Relaxed surfaces of Mn5Cd2Si (I4/mmm)

Miller indices refer to the conventional cell with roughly a = 4.0 Å, c = 15.0 Å. A slab's termination, or an adsorbate's site, needn't be the most stable one. Unless it was free, the lattice is the bulk crystal's, which may come from another functional.

A (114) slab (8 Cd, 20 Mn and 4 Si atoms, net moment 11 μB), relaxed in RPBE with the first 16 atoms held:
32
Lattice="5.7088 0 0 2.8544 9.5152 0 0 0 21.6102" pbc="T T F"
Mn 1.427 0.422 9.474
Mn 4.282 0.422 9.474
Cd 5.709 3.017 9.636
Mn 5.709 7.707 9.585
Cd 2.854 3.084 9.686
Si 2.854 7.855 9.697
Mn 4.282 5.685 9.853
Mn 7.136 5.685 9.853
Mn 4.282 8.224 11.757
Mn 7.136 8.224 11.757
Cd 2.854 1.304 11.919
Mn 2.854 5.994 11.869
Cd 5.709 1.371 11.97
Si 5.709 6.143 11.98
Mn 1.427 3.973 12.137
Mn 4.282 3.973 12.137
Cd 5.709 4.75 7.047
Cd 2.854 4.805 7.091
Mn 1.428 2.101 7.234
Mn 4.281 2.101 7.234
Mn 2.854 9.366 7.334
Si 5.709 9.464 7.431
Mn 4.304 7.341 7.557
Mn 7.114 7.341 7.557
Mn 4.27 6.57 14.012
Mn 7.148 6.57 14.012
Mn 5.709 4.339 14.182
Si 2.854 4.454 14.239
Mn 1.473 2.261 14.409
Mn 4.235 2.261 14.409
Cd 2.854 9.138 14.503
Cd 5.709 9.094 14.544

A (114) slab (8 Cd, 20 Mn and 4 Si atoms, net moment 11 μB), relaxed in RPBE with the first 16 atoms held:
32
Lattice="5.7088 0 0 2.8544 9.5152 0 0 0 21.6102" pbc="T T F"
Cd 2.854 4.805 5.841
Cd 5.709 4.75 5.797
Mn 1.428 2.101 5.984
Mn 4.281 2.101 5.984
Mn 2.854 9.366 6.084
Si 5.709 9.464 6.181
Mn 4.304 7.341 6.307
Mn 7.114 7.341 6.307
Mn 1.427 0.422 8.224
Mn 4.282 0.422 8.224
Mn 5.709 7.707 8.335
Cd 5.709 3.017 8.386
Cd 2.854 3.084 8.436
Si 2.854 7.855 8.447
Mn 4.282 5.685 8.603
Mn 7.136 5.685 8.603
Mn 4.278 8.256 10.497
Mn 7.14 8.256 10.497
Mn 2.854 6.037 10.578
Cd 2.854 1.27 10.737
Si 5.709 6.166 10.701
Cd 5.709 1.334 10.789
Mn 1.427 3.994 10.846
Mn 4.282 3.994 10.846
Mn 4.269 6.6 12.737
Mn 7.149 6.6 12.737
Mn 5.709 4.369 12.89
Si 2.854 4.485 12.948
Mn 1.473 2.301 13.173
Mn 4.235 2.301 13.173
Cd 2.854 9.149 13.323
Cd 5.709 9.104 13.349

A (114) slab (8 Cd, 20 Mn and 4 Si atoms, net moment 11 μB), relaxed in RPBE with the first 16 atoms held:
32
Lattice="5.7088 0 0 2.8544 9.5152 0 0 0 21.6102" pbc="T T F"
Cd 5.709 9.094 5.816
Cd 2.854 9.138 5.857
Mn 1.473 2.261 5.951
Mn 4.235 2.261 5.951
Si 2.854 4.454 6.121
Mn 5.709 4.339 6.178
Mn 4.27 6.57 6.349
Mn 7.148 6.57 6.349
Mn 1.427 3.973 8.224
Mn 4.282 3.973 8.224
Cd 2.854 1.304 8.441
Cd 5.709 1.371 8.39
Si 5.709 6.143 8.38
Mn 2.854 5.994 8.492
Mn 4.282 8.224 8.603
Mn 7.136 8.224 8.603
Mn 4.29 5.66 10.496
Mn 7.127 5.66 10.496
Si 2.854 7.81 10.662
Mn 1.414 0.401 10.819
Mn 4.295 0.401 10.819
Cd 2.854 3.126 10.763
Cd 5.709 3.091 10.757
Mn 5.709 7.674 10.758
Mn 4.304 7.304 12.804
Mn 7.113 7.304 12.804
Si 5.709 9.434 12.868
Mn 2.854 9.328 12.961
Mn 1.422 2.055 13.115
Mn 4.287 2.055 13.115
Cd 5.709 4.725 13.375
Cd 2.854 4.793 13.352

A (114) slab with H added as an adsorbate (16 Cd, 1 H, 40 Mn and 8 Si atoms, net moment 21.7 μB), relaxed in RPBE with the first 32 atoms held:
65
Lattice="2.8544 9.5152 0 -11.4175 0 0 0 0 21.6102" pbc="T T F"
Cd -8.563 4.805 5.841
Cd -5.709 4.75 5.797
Cd -2.854 4.805 5.841
Cd 0 4.75 5.797
Mn -9.99 2.101 5.984
Mn -7.136 2.101 5.984
Mn -4.281 2.101 5.984
Mn -1.428 2.101 5.984
Mn -8.563 9.366 6.084
Mn -2.854 9.366 6.084
Si -5.709 9.464 6.181
Si 0 9.464 6.181
Mn -7.114 7.341 6.307
Mn -4.304 7.341 6.307
Mn -1.405 7.341 6.307
Mn 1.405 7.341 6.307
Mn -9.99 0.422 8.224
Mn -7.136 0.422 8.224
Mn -4.282 0.422 8.224
Mn -1.427 0.422 8.224
Mn -5.709 7.707 8.335
Mn 0 7.707 8.335
Cd -5.709 3.017 8.386
Cd 0 3.017 8.386
Cd -8.563 3.084 8.436
Cd -2.854 3.084 8.436
Si -8.563 7.855 8.447
Si -2.854 7.855 8.447
Mn -7.136 5.685 8.603
Mn -4.282 5.685 8.603
Mn -1.427 5.685 8.603
Mn 1.427 5.685 8.603
Mn -7.136 8.265 10.507
Mn -4.283 8.262 10.506
Mn -1.433 8.255 10.498
Mn 1.431 8.258 10.498
Mn -8.55 6.049 10.6
Mn -2.869 6.047 10.598
Cd -8.562 1.282 10.721
Cd -2.856 1.269 10.734
Si -5.711 6.166 10.687
Si 0.001 6.168 10.703
Cd -5.708 1.328 10.779
Cd -0.002 1.341 10.782
Mn -9.988 4.003 10.831
Mn -7.125 3.988 10.834
Mn -4.296 3.988 10.837
Mn -1.428 4.004 10.831
Mn -1.438 6.604 12.748
Mn 1.435 6.605 12.749
Mn -7.125 6.596 12.752
Mn -4.292 6.594 12.751
Mn -5.711 4.401 12.901
Mn -0.002 4.369 12.878
Si -8.569 4.495 12.921
Si -2.848 4.491 12.923
Mn -9.941 2.316 13.148
Mn -1.478 2.308 13.15
Mn -7.168 2.329 13.155
Mn -4.25 2.322 13.156
Cd -8.56 9.139 13.297
Cd -2.857 9.142 13.305
Cd -5.707 9.154 13.312
Cd -0.001 9.12 13.355
H -5.71 5.986 13.779

A (114) slab with H added as an adsorbate (16 Cd, 1 H, 40 Mn and 8 Si atoms, net moment 22 μB), relaxed in RPBE with the first 32 atoms held:
65
Lattice="2.8544 9.5152 0 -11.4175 0 0 0 0 21.6102" pbc="T T F"
Cd -5.709 9.094 5.816
Cd 0 9.094 5.816
Cd -8.563 9.138 5.857
Cd -2.854 9.138 5.857
Mn -9.944 2.261 5.951
Mn -7.182 2.261 5.951
Mn -4.235 2.261 5.951
Mn -1.473 2.261 5.951
Si -8.563 4.454 6.121
Si -2.854 4.454 6.121
Mn -5.709 4.339 6.178
Mn 0 4.339 6.178
Mn -7.148 6.57 6.349
Mn -4.27 6.57 6.349
Mn -1.439 6.57 6.349
Mn 1.439 6.57 6.349
Mn -9.99 3.973 8.224
Mn -7.136 3.973 8.224
Mn -4.282 3.973 8.224
Mn -1.427 3.973 8.224
Cd -8.563 1.304 8.441
Cd -2.854 1.304 8.441
Cd -5.709 1.371 8.39
Cd 0 1.371 8.39
Si -5.709 6.143 8.38
Si 0 6.143 8.38
Mn -8.563 5.994 8.492
Mn -2.854 5.994 8.492
Mn -7.136 8.224 8.603
Mn -4.282 8.224 8.603
Mn -1.427 8.224 8.603
Mn 1.427 8.224 8.603
Mn -7.127 5.654 10.498
Mn -4.287 5.659 10.493
Mn -1.419 5.663 10.488
Mn 1.419 5.655 10.492
Si -8.566 7.805 10.661
Si -2.851 7.818 10.669
Mn -10.006 0.395 10.82
Mn -7.126 0.401 10.822
Mn -4.288 0.404 10.819
Mn -1.41 0.401 10.815
Cd -8.56 3.123 10.77
Cd -5.707 3.087 10.755
Cd -2.855 3.128 10.771
Cd 0.001 3.093 10.758
Mn -5.713 7.666 10.758
Mn 0.006 7.67 10.759
Mn -7.116 7.308 12.801
Mn -4.296 7.307 12.804
Mn -1.402 7.293 12.804
Mn 1.41 7.293 12.803
Si -5.716 9.43 12.873
Si 0.013 9.426 12.868
Mn -8.568 9.324 12.961
Mn -2.844 9.316 12.98
Mn -9.994 2.049 13.119
Mn -7.157 2.058 13.12
Mn -4.251 2.061 13.118
Mn -1.418 2.05 13.118
Cd -5.705 4.747 13.336
Cd 0.007 4.717 13.384
Cd -8.557 4.778 13.359
Cd -2.85 4.78 13.367
H -5.702 1.295 14.005

A (114) slab (16 Cd, 40 Mn and 8 Si atoms, net moment 21.9 μB), relaxed in RPBE with the first 32 atoms held:
64
Lattice="2.8544 9.5152 0 -11.4175 0 0 0 0 21.6102" pbc="T T F"
Cd -8.563 4.805 5.841
Cd -5.709 4.75 5.797
Cd -2.854 4.805 5.841
Cd 0 4.75 5.797
Mn -9.99 2.101 5.984
Mn -7.136 2.101 5.984
Mn -4.281 2.101 5.984
Mn -1.428 2.101 5.984
Mn -8.563 9.366 6.084
Mn -2.854 9.366 6.084
Si -5.709 9.464 6.181
Si 0 9.464 6.181
Mn -7.114 7.341 6.307
Mn -4.304 7.341 6.307
Mn -1.405 7.341 6.307
Mn 1.405 7.341 6.307
Mn -9.99 0.422 8.224
Mn -7.136 0.422 8.224
Mn -4.282 0.422 8.224
Mn -1.427 0.422 8.224
Mn -5.709 7.707 8.335
Mn 0 7.707 8.335
Cd -5.709 3.017 8.386
Cd 0 3.017 8.386
Cd -8.563 3.084 8.436
Cd -2.854 3.084 8.436
Si -8.563 7.855 8.447
Si -2.854 7.855 8.447
Mn -7.136 5.685 8.603
Mn -4.282 5.685 8.603
Mn -1.427 5.685 8.603
Mn 1.427 5.685 8.603
Mn -7.141 8.256 10.497
Mn -4.279 8.256 10.496
Mn -1.432 8.254 10.497
Mn 1.43 8.255 10.496
Mn -8.564 6.037 10.577
Mn -2.856 6.036 10.577
Cd -8.564 1.269 10.736
Cd -2.855 1.269 10.736
Si -5.71 6.166 10.701
Si 0 6.165 10.701
Cd -5.709 1.333 10.787
Cd -0.001 1.334 10.788
Mn -7.136 3.995 10.848
Mn -1.428 3.996 10.849
Mn -9.99 3.994 10.85
Mn -4.284 3.994 10.85
Mn -7.149 6.596 12.736
Mn -4.27 6.596 12.737
Mn -1.44 6.596 12.736
Mn 1.438 6.596 12.737
Mn -5.71 4.365 12.895
Mn -0.001 4.364 12.894
Si -8.563 4.483 12.951
Si -2.855 4.483 12.952
Mn -9.945 2.297 13.17
Mn -7.183 2.297 13.17
Mn -4.236 2.297 13.172
Mn -1.475 2.298 13.171
Cd -8.564 9.145 13.316
Cd -2.855 9.144 13.317
Cd -0.001 9.102 13.349
Cd -5.71 9.103 13.35

A (114) slab with N added as an adsorbate (16 Cd, 40 Mn, 1 N and 8 Si atoms, net moment 20.5 μB), relaxed in RPBE with the first 32 atoms held:
65
Lattice="2.8544 9.5152 0 -11.4175 0 0 0 0 21.6102" pbc="T T F"
Cd -5.709 9.094 5.816
Cd 0 9.094 5.816
Cd -8.563 9.138 5.857
Cd -2.854 9.138 5.857
Mn -9.944 2.261 5.951
Mn -7.182 2.261 5.951
Mn -4.235 2.261 5.951
Mn -1.473 2.261 5.951
Si -8.563 4.454 6.121
Si -2.854 4.454 6.121
Mn -5.709 4.339 6.178
Mn 0 4.339 6.178
Mn -7.148 6.57 6.349
Mn -4.27 6.57 6.349
Mn -1.439 6.57 6.349
Mn 1.439 6.57 6.349
Mn -9.99 3.973 8.224
Mn -7.136 3.973 8.224
Mn -4.282 3.973 8.224
Mn -1.427 3.973 8.224
Cd -8.563 1.304 8.441
Cd -2.854 1.304 8.441
Cd -5.709 1.371 8.39
Cd 0 1.371 8.39
Si -5.709 6.143 8.38
Si 0 6.143 8.38
Mn -8.563 5.994 8.492
Mn -2.854 5.994 8.492
Mn -7.136 8.224 8.603
Mn -4.282 8.224 8.603
Mn -1.427 8.224 8.603
Mn 1.427 8.224 8.603
Mn -7.124 5.65 10.493
Mn -4.287 5.664 10.501
Mn -1.423 5.669 10.497
Mn 1.422 5.654 10.493
Cd 0.001 3.101 10.741
Si -8.567 7.801 10.658
Si -2.848 7.819 10.688
Mn -10.023 0.403 10.784
Mn -7.137 0.403 10.848
Mn -4.279 0.413 10.835
Mn -1.395 0.411 10.783
Cd -8.557 3.123 10.769
Cd -5.708 3.08 10.783
Cd -2.857 3.129 10.764
Mn -5.717 7.668 10.757
Mn 0.009 7.674 10.758
Mn -7.135 7.309 12.804
Mn 1.418 7.289 12.814
Mn -4.298 7.394 12.797
Mn -1.399 7.36 12.808
Si 0.077 9.449 12.832
Si -5.798 9.459 12.84
Mn -8.571 9.34 12.938
Mn -2.83 9.358 12.947
Mn -10.015 2.076 13.097
Mn -1.408 2.078 13.098
Mn -7.183 2.056 13.17
Mn -4.224 2.075 13.165
Cd -5.695 4.827 13.302
Cd -2.851 4.82 13.327
Cd 0.001 4.747 13.358
Cd -8.552 4.774 13.366
N -5.698 1.299 13.977

A (114) slab (16 Cd, 40 Mn and 8 Si atoms, net moment 22.1 μB), relaxed in RPBE with the first 32 atoms held:
64
Lattice="2.8544 9.5152 0 -11.4175 0 0 0 0 21.6102" pbc="T T F"
Cd -5.709 9.094 5.816
Cd 0 9.094 5.816
Cd -8.563 9.138 5.857
Cd -2.854 9.138 5.857
Mn -9.944 2.261 5.951
Mn -7.182 2.261 5.951
Mn -4.235 2.261 5.951
Mn -1.473 2.261 5.951
Si -8.563 4.454 6.121
Si -2.854 4.454 6.121
Mn -5.709 4.339 6.178
Mn 0 4.339 6.178
Mn -7.148 6.57 6.349
Mn -4.27 6.57 6.349
Mn -1.439 6.57 6.349
Mn 1.439 6.57 6.349
Mn -9.99 3.973 8.224
Mn -7.136 3.973 8.224
Mn -4.282 3.973 8.224
Mn -1.427 3.973 8.224
Cd -8.563 1.304 8.441
Cd -2.854 1.304 8.441
Cd -5.709 1.371 8.39
Cd 0 1.371 8.39
Si -5.709 6.143 8.38
Si 0 6.143 8.38
Mn -8.563 5.994 8.492
Mn -2.854 5.994 8.492
Mn -7.136 8.224 8.603
Mn -4.282 8.224 8.603
Mn -1.427 8.224 8.603
Mn 1.427 8.224 8.603
Mn -7.125 5.66 10.494
Mn -4.287 5.659 10.496
Mn -1.419 5.661 10.497
Mn 1.42 5.658 10.494
Si -8.563 7.809 10.662
Si -2.854 7.81 10.662
Mn -10.003 0.4 10.819
Mn -7.122 0.402 10.82
Mn -4.294 0.401 10.82
Mn -1.413 0.4 10.819
Cd -8.562 3.125 10.764
Cd -5.708 3.092 10.757
Cd -2.853 3.125 10.765
Cd 0.001 3.091 10.757
Mn -5.707 7.674 10.759
Mn 0 7.673 10.76
Mn -7.112 7.303 12.802
Mn -4.303 7.305 12.805
Mn -1.402 7.306 12.806
Mn 1.406 7.303 12.804
Si -5.709 9.435 12.868
Si 0.002 9.435 12.868
Mn -8.562 9.33 12.965
Mn -2.854 9.33 12.962
Mn -9.995 2.057 13.115
Mn -7.129 2.057 13.117
Mn -4.286 2.057 13.117
Mn -1.42 2.057 13.116
Cd -5.707 4.727 13.378
Cd 0.001 4.727 13.378
Cd -8.561 4.794 13.352
Cd -2.853 4.793 13.353
